Relaxed structures: amorphous Al49Y26Si25 oxynitride with 16% N

A learned potential made each cell by melting and quenching, and DFT then relaxed it at 0 K.

A cell of the glass, with its volume free (Al20N10O50Si10Y10), relaxed in r2SCAN+rVV10:
100
Lattice="10.787 0 0 0 10.787 0 0 0 10.787" pbc="T T T"
Al 5.67 4.022 0.022
Y 5.628 7.061 0.13
O 7.395 3.412 0.218
Al 8.416 1.851 0.305
O 3.343 6.151 0.281
N 4.414 2.702 0.403
O 8.675 5.828 0.356
O 0.222 10.449 0.409
O 0.781 6.15 0.48
Al 9.994 6.993 0.488
Al 5.307 1.029 0.93
Y 8.625 9.824 0.855
O 2.014 1.572 1.044
O 7.045 0.903 1.063
O 6.078 5.239 1.296
Si 2.156 5.987 1.366
Si 0.551 0.818 1.525
Al 7.788 4.797 1.492
N 9.855 1.649 1.657
Al 3.092 2.929 1.691
O 2.191 4.42 1.807
O 9.906 8.12 1.89
O 5.259 8.144 2.074
O 4.661 0.399 2.422
O 8.783 4.199 2.693
O 2.131 6.77 2.774
O 1.06 0.116 2.937
Al 4.781 9.599 3.009
Al 9.778 2.868 3.081
O 7.579 7.217 3.103
O 3.386 2.795 3.359
Si 6.019 7.454 3.403
Al 8.966 8.206 3.381
Y 1.293 8.704 3.36
O 8.507 9.907 3.447
O 5.302 6.125 3.863
O 3.257 9.488 3.857
O 0.429 3.361 4.01
Y 2.242 4.56 4.087
Y 2.863 0.99 4.284
O 10.328 7.785 4.389
O 5.735 8.771 4.367
O 8.981 2.08 4.55
O 6.751 3.61 4.741
Al 8.653 0.249 4.808
Al 5.657 4.915 5.021
O 4.068 4.417 5.431
O 9.164 5.81 5.509
O 4.665 0.398 5.611
Si 7.765 2.707 5.614
Si 10.449 6.77 5.676
O 1.786 8.433 5.746
N 1.036 5.753 5.766
O 9.934 10.442 5.846
Y 4.052 9.073 5.905
N 7.352 1.07 6.048
O 1.843 0.076 6.201
N 2.43 2.648 6.163
Y 10.684 3.708 6.184
Al 2.224 6.878 6.518
O 6.214 5.63 6.573
O 3.975 6.96 6.57
Al 0.539 9.552 6.569
Si 5.754 1.008 6.671
Si 3.804 3.432 6.711
Al 7.952 5.402 6.669
N 8.414 3.6 6.924
O 10.327 7.859 6.915
O 5.173 2.547 6.994
Si 1.859 1.405 7.203
N 0.309 1.929 7.618
Y 9.284 0.622 7.846
O 3.648 4.57 7.94
Al 4.944 5.901 7.879
O 8.12 9.306 7.889
N 5.712 0.075 8.125
O 8.338 6.368 8.094
O 3.513 9.418 8.157
O 1.977 7.164 8.258
Al 9.148 7.939 8.304
O 0.336 10 8.276
N 2.962 1.178 8.516
O 10.742 4.595 8.584
Si 4.16 0.039 8.81
Si 3.042 8.128 9.047
Al 0.218 2.906 9.121
O 4.46 7.289 9.069
Al 7.045 9.958 9.099
Y 8.49 4.519 9.279
O 5.891 5.127 9.386
Y 1.911 5.24 9.386
O 8.295 0.321 9.82
O 9.457 2.555 9.784
O 1.753 3.161 9.909
Al 0.532 9.31 9.878
N 9.861 8.213 9.968
Al 2.949 1.868 10.206
O 2.195 8.719 10.271
O 4.313 0.157 10.438
O 6.828 8.883 10.483

A cell of the glass, with its volume free (Al19N9O50Si10Y10), relaxed in r2SCAN+rVV10:
98
Lattice="10.5918 0 0 0 10.5918 0 0 0 10.5918" pbc="T T T"
O 1.837 0.358 0.02
Si 5.265 5.867 0.115
N 5.676 1.76 0.184
Al 5.544 10.547 0.265
O 3.164 2.745 0.516
Al 1.58 1.982 0.629
O 0.979 5.624 0.637
Al 6.627 3.116 0.839
O 6.114 7.107 0.861
O 8.819 8.269 0.98
Al 7.838 6.854 1.11
O 4.207 9.537 1.117
Al 2.415 9.7 1.102
O 8.339 2.877 1.25
N 4.096 5.405 1.209
O 1.106 8.513 1.182
Al 8.616 9.924 1.327
Y 9.77 4.64 1.506
O 6.845 10.144 1.518
Al 2.346 5.545 1.657
Al 3.967 3.664 1.897
O 7.767 5.653 2.388
O 9.863 10.519 2.372
O 0.989 1.926 2.521
N 5.722 3.405 2.597
Y 4.624 7.621 2.555
O 2.469 6.931 2.745
Al 0.836 7.688 2.7
O 10.177 6.503 2.804
O 2.072 10.257 2.794
N 2.443 4.143 2.974
Si 0.614 0.35 3.135
Al 6.092 10.39 3.055
Al 6.471 5.003 3.355
O 4.679 0.899 3.451
Si 1.144 3.286 3.605
O 10.271 3.948 3.573
O 7.07 1.106 3.793
Si 5.763 2.151 3.796
O 6.199 8.893 3.907
O 5.236 6.105 3.993
O 0.893 8.154 4.37
Y 9.469 5.783 4.738
N 0.459 0.204 4.801
O 7.447 4.768 4.799
O 3.727 8.144 4.792
Y 2.664 6.141 4.886
Y 3.321 10.298 5.024
O 1.256 2.7 5.154
O 5.561 2.781 5.239
Si 0.351 9.193 5.489
Y 7.61 10.508 5.668
O 0.777 5.573 5.796
Y 5.565 7.678 5.8
N 9.343 8.865 5.874
Al 0.061 1.534 5.981
O 8.917 1.772 6.044
Al 6.36 4.134 5.992
O 3.486 4.194 6.007
O 5.369 10.344 6.201
Al 2.53 2.811 6.492
O 2.844 1.117 6.57
O 1.497 9.215 6.636
O 5.498 5.475 6.837
O 8.407 6.455 6.865
Si 8.597 8.048 7.129
O 7.079 8.695 7.067
O 7.265 3.469 7.255
Si 4.073 4.845 7.441
Al 1.218 5.335 7.514
N 2.946 6.165 7.541
Si 8.32 2.283 7.607
O 9.733 3.369 7.696
O 4.228 8.611 7.747
O 7.787 0.666 7.797
O 0.408 1.242 7.782
N 1.72 3.589 7.927
Al 5.236 10.088 7.958
Y 2.124 10.389 8.346
O 4.407 3.664 8.503
O 10.534 5.945 8.502
Si 0.441 2.767 8.564
Y 8.442 5.009 8.611
Si 3.444 7.425 8.584
O 9.051 8.58 8.648
O 4.146 0.634 8.877
Al 7.992 10.002 9.031
O 8.158 2.639 9.258
O 4.634 6.648 9.425
O 2.245 8.208 9.361
O 6.279 9.757 9.413
Al 4.375 2.295 9.653
Y 0.048 7.373 10.133
N 0.174 2.652 10.266
O 8.84 0.207 10.392
O 6.344 4.662 10.443
Al 9.073 1.964 10.54
O 8.813 5.942 10.54

A cell of the glass, with its volume free (Al19N10O50Si10Y11), relaxed in r2SCAN+rVV10:
100
Lattice="10.6614 0 0 0 10.6614 0 0 0 10.6614" pbc="T T T"
O 8.88 1.518 0.601
Y 6.657 8.211 0.769
O 6.326 1.199 1.061
Al 8.27 4.566 1.25
O 8.6 9.398 1.158
Y 4.284 2.539 1.33
O 5.587 4.524 1.346
Al 4.17 5.696 1.281
O 2.206 5.864 1.257
Si 3.326 9.435 1.303
Si 1.572 1.065 1.46
O 3.095 0.369 1.696
O 1.973 2.637 1.674
O 7.819 6.243 1.69
O 4.801 9.005 1.678
Si 7.767 1.653 1.765
O 10.377 7.426 2.021
O 7.689 3.237 2.171
O 9.808 4.91 2.179
Al 1.417 7.14 2.294
O 2.352 8.582 2.266
Si 9.217 6.48 2.597
O 0.666 0.533 2.709
O 6.941 8.561 2.884
Y 1.063 4.051 3.043
O 4.408 6.202 3.026
Al 8.266 9.692 2.954
N 7.849 0.832 3.262
Y 6.228 4.633 3.466
N 5.214 2.442 3.554
O 3.193 4.039 3.774
O 1.556 6.141 3.772
Y 5.031 8.551 3.891
N 8.764 6.66 4.164
Al 1.355 0.218 4.342
Al 6.225 1.111 4.404
Si 3.775 2.615 4.401
O 2.468 1.627 4.464
Al 3.164 5.759 4.502
O 8.784 9.295 4.66
O 7.957 3.938 4.755
O 5.179 10.457 4.763
Y 9.076 1.858 4.955
O 0.178 3.492 5.05
Si 8.186 7.863 5.223
O 3.933 7.137 5.418
O 6.541 7.624 5.443
N 2.211 9.694 5.428
O 0.024 0.565 5.507
Y 9.477 5.31 5.72
O 5.631 4.948 5.762
O 4.049 2.649 6.013
N 7.036 1.812 6.063
N 2.645 4.899 6.225
Al 6.971 3.738 6.258
Al 2.917 8.313 6.346
Al 1.326 3.619 6.447
Y 3.032 0.705 6.725
Al 5.444 6.803 6.698
Al 4.293 4.236 6.824
N 8.988 7.533 6.754
Y 0.015 9.378 6.793
O 1.403 7.565 6.873
O 8.247 4.369 7.273
O 0.335 4.902 7.361
Al 1.729 5.983 7.429
O 5.079 0.5 7.595
Si 6.278 1.649 7.576
O 1.753 2.379 7.641
O 5.7 3.276 7.749
N 4.283 8.261 7.712
O 7.109 9.146 7.736
O 4.494 5.605 8.008
Si 7.874 7.755 8.049
O 6.704 6.59 8.065
Al 5.507 9.531 8.206
O 1.676 10.164 8.185
O 9.913 2.233 8.717
Y 9.549 4.334 8.936
N 7.099 1.423 9.045
Al 3.893 7.028 9.035
O 9.451 10.205 9.009
O 2.252 6.25 9.12
Al 0.952 2.184 9.242
Al 8.842 1.096 9.515
Y 5.841 4.688 9.598
O 8.44 7.728 9.62
Si 1.537 9.907 9.786
O 4.571 1.718 10.037
O 0.876 3.846 9.971
O 5.786 9.886 9.965
Si 5.926 0.857 10.146
O 7.917 4.481 10.255
O 0.538 8.722 10.253
Al 9.491 9.016 10.322
Al 2.105 4.986 10.361
O 2.984 9.298 10.37
N 1.224 0.807 10.474
O 3.692 4.333 10.606
O 4.831 6.747 10.554

A cell of the glass, with its volume free (Al19N9O50Si10Y10), relaxed in r2SCAN+rVV10:
98
Lattice="10.444 0 0 0 10.444 0 0 0 10.444" pbc="T T T"
Al 5.111 8.137 0.073
O 8.516 0.098 0.273
O 6.786 5.015 0.647
O 9.701 5.69 0.742
N 3.525 4.946 0.801
Y 8.652 8.301 0.83
O 5.83 2.624 0.943
O 8.714 2.621 0.949
Si 9.526 1.218 0.962
O 2.52 7.482 0.976
Al 2.179 3.786 1.151
Si 1.277 8.485 1.268
Al 7.28 3.485 1.453
O 5.038 7.437 1.681
O 2.742 2.156 1.757
Al 4.597 1.78 1.869
O 1.944 9.892 1.854
O 4.896 0.09 1.97
Al 3.661 6.251 2.043
Al 6.39 6.01 2.069
O 0.109 7.944 2.234
O 10.189 0.801 2.429
O 1.134 4.319 2.522
N 7.746 7.086 2.507
Al 1.792 1.069 2.815
Y 9.777 5.894 2.897
O 7.215 4.258 3.046
Y 3.816 9.149 3.045
O 8.231 9.605 3.062
O 5.062 5.587 3.232
O 4.902 2.537 3.507
O 2.861 6.939 3.501
Si 7.879 8.181 3.756
Al 9.093 0.447 3.86
Al 5.673 4.054 3.916
O 3.071 0.575 4.037
O 1.136 2.169 4.118
Si 1.133 3.811 4.111
O 8.473 1.977 4.292
N 10.036 4.348 4.678
O 9.082 7.516 4.651
O 6.686 8.412 4.822
Al 4.436 1.487 4.88
N 2.414 4.567 4.94
Si 2.314 6.247 4.885
O 0.785 6.729 5.059
O 4.275 8.909 5.17
Si 9.161 3.03 5.284
Al 0.12 8.396 5.361
O 9.654 10.089 5.377
Y 5.352 6.778 5.634
O 1.662 9.212 5.592
N 5.351 4.421 5.699
N 5.916 0.895 5.833
Al 5.788 9.564 5.859
O 3.4 2.269 6.047
Y 1.582 0.993 6.113
O 8.01 3.868 6.123
O 3.208 6.799 6.144
Al 3.591 3.982 6.281
O 10.07 2.284 6.426
Y 9.35 5.894 6.514
Al 3.05 8.629 6.578
Si 6.639 4.462 6.818
O 9.961 8.065 7.019
N 7.017 6.097 7.112
Al 9.205 9.941 7.185
Al 6.531 1.592 7.389
N 5.375 8.577 7.433
O 3.357 10.344 7.511
O 8.198 1.086 8.027
O 6.348 3.298 7.972
O 7.878 9.108 7.992
O 0.316 10.198 8.048
O 1.58 2.092 8.097
N 3.331 4.409 8.065
O 2.275 8.145 8.161
Si 4.682 9.823 8.347
Al 6.792 7.504 8.437
Al 0.564 8.333 8.466
Y 9.907 2.527 8.641
O 9.29 4.621 8.55
O 5.82 0.555 8.714
Si 2.53 3.176 8.876
O 0.431 6.545 8.937
Y 2.712 6.236 9.305
Al 7.399 10.269 9.293
O 5.143 6.729 9.416
O 8.344 6.97 9.429
Y 2.096 0.312 9.565
Si 9.528 5.845 9.609
O 3.542 2.196 9.689
O 4.063 9.411 9.822
O 1.421 3.843 9.944
Y 5.158 4.16 9.863
O 6.697 8.795 10.147
O 0.541 8.866 10.283
O 0.337 1.383 10.418

A cell of the glass, with its volume free (Al20N10O50Si10Y10), relaxed in r2SCAN+rVV10:
100
Lattice="10.7406 0 0 0 10.7406 0 0 0 10.7406" pbc="T T T"
Al 7.965 5.234 0.041
O 0.244 1.734 0.116
O 1.646 10.025 0.201
O 1.166 6.922 0.289
Si 8.528 9.022 0.362
Al 2.135 5.423 0.508
O 2.976 2.084 0.657
O 9.313 10.449 0.758
O 6.33 1.324 0.906
Y 3.159 8.665 0.857
O 0.929 4.177 0.951
O 6.782 6.03 1.137
Al 5.251 4.894 1.165
Al 1.299 2.505 1.284
O 8.764 7.973 1.538
N 3.601 5.594 1.595
Y 10.502 6.846 2.138
Al 3.412 1.268 2.224
O 8.863 5.005 2.291
Y 7.955 1.004 2.437
O 3.721 10.323 2.387
N 6.198 4.207 2.575
Si 7.325 5.452 2.643
O 4.65 7.902 2.594
O 1.802 1.858 2.85
O 2.132 7.366 2.916
Si 3.668 6.595 2.97
O 4.548 2.149 3.085
O 9.498 2.423 3.224
O 6.551 10.201 3.295
Al 4.917 9.494 3.375
Si 5.706 3.055 3.654
Al 9.85 4.134 3.742
O 0.011 5.624 3.808
O 7.392 6.409 3.94
N 10.718 8.36 4.031
O 6.984 2.149 4.167
Si 1.58 7.972 4.398
O 8.805 0.03 4.472
N 4.011 6.172 4.526
Al 1.566 1.95 4.63
Al 9.721 1.604 4.823
O 0.469 0.592 4.924
O 2.622 9.107 4.857
Al 10.285 9.841 4.941
O 0.296 3.158 5.027
O 5.296 3.831 5.012
Al 7.107 10.052 5.019
Y 9.395 6.837 5.246
O 5.168 9.248 5.15
O 8.981 4.561 5.33
Y 5.927 7.115 5.47
O 2.912 2.136 5.617
O 1.603 6.799 5.606
O 7.777 8.476 5.58
Si 3.104 6.187 5.938
Al 4.088 3.249 6.137
Y 7.191 3.212 6.182
Al 3.647 9.242 6.341
O 9.122 2.114 6.38
Al 10.037 3.638 6.552
O 10.19 9.251 6.648
O 7.021 0.062 6.652
O 3.907 7.38 6.837
N 3.301 4.788 6.926
O 6.564 5.422 6.91
O 5.348 2.465 7.09
O 8.819 6.816 7.446
O 2.116 9.557 7.372
O 4.34 10.512 7.426
Al 5.719 0.83 7.568
Y 8.052 9.009 7.792
Si 0.613 9.187 7.813
O 0.48 3.821 7.871
O 8.688 4.185 7.867
Si 7.871 5.605 7.913
Al 2.186 3.948 8.086
O 6.14 8.024 8.106
O 0.686 7.684 8.397
Y 4.867 5.931 8.57
O 2.9 2.409 8.68
O 0.239 10.452 8.825
Y 2.791 0.206 8.991
N 6.333 1.287 9.249
O 7.116 5.811 9.328
O 2.705 4.694 9.704
Al 5.522 8.579 9.673
Y 10.054 3.505 9.847
Al 10.573 7.118 9.773
O 9.362 8.436 9.795
Al 3.624 3.125 10.124
O 4.387 7.321 10.119
O 9.645 5.696 10.289
N 4.515 10.073 10.271
Si 6.569 2.6 10.373
N 5.272 3.775 10.401
Si 6.01 0.129 10.47
N 7.019 9.451 10.454
Al 0.093 10.732 10.586
N 8.029 3.37 10.66

A cell of the glass, with its volume free (Al19N9O50Si10Y10), relaxed in r2SCAN+rVV10:
98
Lattice="10.7419 0 0 0 10.7419 0 0 0 10.7419" pbc="T T T"
O 3.884 2.124 0.144
Y 9.639 2.849 0.39
Al 7.242 7.378 0.482
O 3.825 9.654 0.521
N 9.09 7.467 0.567
O 2.902 7.133 0.668
Al 2.276 2.552 0.765
O 6.536 8.938 0.765
O 5.906 0.634 0.973
O 10.061 0.581 0.96
O 5.651 3.909 1.158
Al 5.211 2.184 1.42
Si 3.105 8.56 1.421
Y 1.506 5.788 1.811
O 7.3 6.241 1.923
O 1.647 9.164 1.881
O 2.568 3.853 1.953
Al 6.648 10.187 1.974
O 2.199 1.403 2.097
Si 8.975 6.763 2.118
O 10.006 5.522 2.337
Al 6.061 5.047 2.488
Al 9.587 0.815 2.645
O 9.513 2.591 2.646
O 4.026 8.222 2.731
O 8.221 10.362 2.754
Al 1.681 10.619 2.825
Al 2.909 2.652 3.24
N 4.746 2.077 3.348
O 6.929 3.814 3.389
O 8.964 7.693 3.414
O 4.87 5.802 3.527
O 5.782 10.064 3.513
O 0.186 0.246 3.647
N 2.201 6.53 3.865
Si 3.79 7.065 3.862
Y 9.079 4.284 4.023
O 2.794 10.679 4.228
Al 4.506 0.332 4.264
Si 6.209 2.621 4.262
Al 7.337 10.364 4.363
N 7.357 1.41 4.511
O 1.869 2.815 4.614
O 7.484 5.945 4.972
Al 8.278 7.478 5.011
O 4.37 7.577 5.328
O 0.111 5.009 5.382
Al 1.663 5.896 5.464
O 7.652 9.096 5.53
Y 1.061 0.767 5.636
N 5.851 3.316 5.795
O 5.153 0.272 5.942
O 9.616 0.443 5.983
Al 8.384 1.603 5.979
Y 5.491 5.662 5.974
N 8.788 3.393 6.112
O 2.961 4.764 6.083
Si 2.415 3.234 6.159
O 9.596 7.474 6.203
O 3.429 1.998 6.349
Al 10.352 4.011 6.789
Al 5.169 1.879 6.902
Si 7.246 3.446 6.868
Y 4.951 9.082 6.928
N 1.029 2.893 7.114
O 1.265 6.776 7.059
Y 9.304 9.481 7.243
O 6.289 7.267 7.324
Si 10.405 6.724 7.384
O 0.744 10.184 7.393
N 7.209 1.798 7.497
O 6.836 4.691 7.783
O 3.05 9.076 7.934
O 10.005 5.272 7.989
O 4.676 2.687 8.497
Si 1.926 10.079 8.539
O 4.235 6.262 8.592
O 9.963 7.613 8.711
Al 0.904 2.156 8.803
Si 5.624 7.047 8.795
N 2.344 0.945 8.972
Al 8.235 1.272 8.987
O 9.918 1.88 8.973
O 4.994 0.286 9.122
O 8.565 10.258 9.126
Y 2.299 7.136 9.228
O 5.444 8.604 9.188
Si 3.936 1.493 9.321
O 1.278 9.18 9.742
Y 6.691 4.08 9.875
Al 9.795 6.149 9.979
O 6.499 6.395 10.006
O 7.67 2.217 10.357
O 1.066 2.995 10.39
O 8.764 4.76 10.384
O 0.75 6.017 10.401
Al 5.322 9.889 10.429
Y 10.073 9.479 10.659
